Relaxed structures: Ca2Os2Ge2C

Shear strain was applied to Ca2Os2Ge2C between [010] and [001]. The strain is the decrease of the right angle between them, in hundredths of a radian. Indices refer to the conventional cell of the ordered crystal (C2/m). Only the atoms relaxed in the strained cells.

Ca2Os2Ge2C (C2/m), relaxed in PBEsol (our DFT code):
{"group": "C2/m", "cell": {"a": 10.993, "b": 4.108, "c": 7.082, "beta": 128.94}, "sites": [["C", "2a", 0, 0, 0], ["Ca", "4i", 0.0669, 0.5, 0.2936], ["Ge", "4i", 0.1535, 0, 0.6985], ["Os", "4i", 0.1997, 0, 0.0883]]}

Ca2Os2Ge2C (C2/m), relaxed in vdW-DF3-opt2 (Quantum ESPRESSO):
{"group": "C2/m", "cell": {"a": 11.055, "b": 4.12, "c": 7.086, "beta": 128.75}, "sites": [["C", "2a", 0, 0, 0], ["Ca", "4i", 0.0666, 0.5, 0.2943], ["Ge", "4i", 0.1547, 0, 0.698], ["Os", "4i", 0.1992, 0, 0.0885]]}

Ca2Os2Ge2C (C2/m), relaxed in HISS (our DFT code):
{"group": "C2/m", "cell": {"a": 10.953, "b": 4.134, "c": 7.139, "beta": 129.18}, "sites": [["C", "2a", 0, 0, 0], ["Ca", "4i", 0.0678, 0.5, 0.2941], ["Ge", "4i", 0.1546, 0, 0.7053], ["Os", "4i", 0.1996, 0, 0.0885]]}

Ca2Os2Ge2C (C2/m), +1.2% shear strain between [010] and [001], relaxed in r2SCAN (our DFT code):
{"group": "P-1", "cell": {"a": 4.137, "b": 5.9, "c": 5.997, "alpha": 92.68, "beta": 109.73, "gamma": 110.09}, "sites": [["C", "1a", 0, 0, 0], ["Ca", "2i", 0.2724, 0.8386, 0.7049], ["Ge", "2i", 0.4504, 0.6081, 0.2955], ["Os", "2i", 0.1105, 0.3085, 0.9115]]}

Ca2Os2Ge2C (C2/m), +1.2% shear strain between [010] and [001], relaxed in PBEsol (our DFT code):
{"group": "P-1", "cell": {"a": 4.107, "b": 5.853, "c": 5.957, "alpha": 92.8, "beta": 109.72, "gamma": 110.11}, "sites": [["C", "1a", 0, 0, 0], ["Ca", "2i", 0.2738, 0.8402, 0.7063], ["Ge", "2i", 0.4537, 0.6085, 0.3016], ["Os", "2i", 0.112, 0.3112, 0.9118]]}

Ca2Os2Ge2C (C2/m), +2.4% shear strain between [010] and [001], relaxed in r2SCAN (our DFT code):
{"group": "P-1", "cell": {"a": 4.137, "b": 5.885, "c": 5.982, "alpha": 92.98, "beta": 109.33, "gamma": 109.71}, "sites": [["C", "1a", 0, 0, 0], ["Ca", "2i", 0.2731, 0.8386, 0.705], ["Ge", "2i", 0.4491, 0.6081, 0.2954], ["Os", "2i", 0.111, 0.3085, 0.9115]]}

Ca2Os2Ge2C (C2/m), +2.4% shear strain between [010] and [001], relaxed in PBEsol (our DFT code):
{"group": "P-1", "cell": {"a": 4.107, "b": 5.839, "c": 5.942, "alpha": 93.1, "beta": 109.32, "gamma": 109.73}, "sites": [["C", "1a", 0, 0, 0], ["Ca", "2i", 0.2744, 0.8402, 0.7064], ["Ge", "2i", 0.4523, 0.6085, 0.3015], ["Os", "2i", 0.1125, 0.3112, 0.9117]]}

Ca2Os2Ge2C (C2/m), +3.6% shear strain between [010] and [001], relaxed in r2SCAN (our DFT code):
{"group": "P-1", "cell": {"a": 4.137, "b": 5.871, "c": 5.967, "alpha": 93.28, "beta": 108.94, "gamma": 109.33}, "sites": [["C", "1a", 0, 0, 0], ["Ca", "2i", 0.2739, 0.8386, 0.7052], ["Ge", "2i", 0.4477, 0.608, 0.2954], ["Os", "2i", 0.1114, 0.3084, 0.9114]]}

Ca2Os2Ge2C (C2/m), +3.6% shear strain between [010] and [001], relaxed in PBEsol (our DFT code):
{"group": "P-1", "cell": {"a": 4.108, "b": 5.825, "c": 5.928, "alpha": 93.4, "beta": 108.93, "gamma": 109.35}, "sites": [["C", "1a", 0, 0, 0], ["Ca", "2i", 0.275, 0.8403, 0.7065], ["Ge", "2i", 0.4508, 0.6083, 0.3015], ["Os", "2i", 0.1129, 0.3111, 0.9117]]}

Ca2Os2Ge2C (C2/m), +3.6% shear strain between [010] and [001], relaxed in vdW-DF3-opt2 (Quantum ESPRESSO):
{"group": "P-1", "cell": {"a": 4.12, "b": 5.856, "c": 5.953, "alpha": 93.8, "beta": 108.91, "gamma": 109.3}, "sites": [["C", "1a", 0, 0, 0], ["Ca", "2i", 0.2743, 0.8389, 0.7059], ["Ge", "2i", 0.4526, 0.6112, 0.3019], ["Os", "2i", 0.112, 0.3098, 0.9115]]}

Ca2Os2Ge2C (C2/m), +3.6% shear strain between [010] and [001], relaxed in HSE06 (our DFT code):
{"group": "P-1", "cell": {"a": 4.144, "b": 5.845, "c": 5.958, "alpha": 92.8, "beta": 109.0, "gamma": 109.45}, "sites": [["C", "1a", 0, 0, 0], ["Ca", "2i", 0.2747, 0.8401, 0.7058], ["Ge", "2i", 0.4458, 0.6057, 0.2945], ["Os", "2i", 0.1118, 0.3093, 0.9112]]}

Ca2Os2Ge2C (C2/m), +3.6% shear strain between [010] and [001], relaxed in HISS (our DFT code):
{"group": "P-1", "cell": {"a": 4.133, "b": 5.81, "c": 5.942, "alpha": 92.58, "beta": 109.0, "gamma": 109.52}, "sites": [["C", "1a", 0, 0, 0], ["Ca", "2i", 0.2757, 0.8414, 0.7061], ["Ge", "2i", 0.4451, 0.604, 0.2946], ["Os", "2i", 0.1126, 0.3106, 0.9116]]}
